Relaxed surfaces of CoAgTe3Sb (P21)

Miller indices refer to the conventional cell with roughly a = 6.8 Å, b = 6.5 Å, c = 6.5 Å, beta = 88.7°. A slab's termination, or an adsorbate's site, needn't be the most stable one. Unless it was free, the lattice is the bulk crystal's, which may come from another functional.

A (101) slab (6 Ag, 6 Co, 6 Sb and 18 Te atoms), relaxed in r2SCAN+rVV10:
36
Lattice="6.6049 0 0 0 9.2438 0 0 0 28.21" pbc="T T F"
Te 3.95 7.909 7.197
Te 5.548 4.738 8.096
Ag 3.129 0.985 8.374
Te 6.253 9.143 8.458
Co 3.387 5.918 8.558
Sb 0.977 6.619 8.767
Te 2.519 3.526 9.158
Ag 0.009 3.453 10.59
Sb 4.234 6.97 10.601
Co 6.597 7.974 10.697
Te 2.32 9.188 10.857
Te 4.01 3.172 11.636
Te 0.734 5.906 11.864
Te 5.68 0.086 12.732
Co 3.271 1.174 12.936
Ag 3.333 5.654 12.962
Sb 0.908 2.3 13.128
Te 2.554 8.279 14.017
Te 5.857 5.573 14.193
Sb 4.211 2.308 15.082
Ag 0.03 8.198 15.248
Co 6.574 3.433 15.274
Te 2.378 4.521 15.478
Te 4.036 7.945 16.346
Te 0.708 1.435 16.574
Te 5.622 4.663 17.353
Co 3.294 5.877 17.513
Ag 3.311 1.155 17.62
Sb 0.932 6.882 17.609
Te 5.822 1.081 19.052
Sb 4.279 7.232 19.443
Co 0.084 7.934 19.652
Ag 6.431 3.623 19.836
Te 2.95 4.708 19.752
Te 2.246 9.113 20.114
Te 0.647 5.942 21.013

A (100) slab (4 Ag, 4 Co, 4 Sb and 12 Te atoms), relaxed in r2SCAN+rVV10:
24
Lattice="6.5474 0 0 0 6.6049 0 0 0 27.408" pbc="T T F"
Te 4.787 0.522 8.016
Te 3.004 2.833 8.031
Ag 0.57 1.786 8.21
Te 5.959 4.11 9.733
Sb 2.582 5.443 9.763
Co 1.8 3.083 10.506
Co 4.904 6.46 10.479
Te 0.792 0.698 11.099
Sb 4.1 2.211 11.073
Te 0.959 3.795 12.7
Te 4.215 5.686 12.727
Ag 4.955 3.076 13.685
Ag 1.671 6.378 13.723
Te 5.668 0.493 14.708
Te 2.411 2.384 14.681
Te 5.834 4.001 16.309
Sb 2.527 5.513 16.335
Co 1.722 3.157 16.929
Co 4.826 6.386 16.902
Sb 4.044 2.141 17.645
Te 0.667 0.807 17.675
Ag 6.056 5.088 19.198
Te 1.839 3.824 19.392
Te 3.622 6.135 19.377
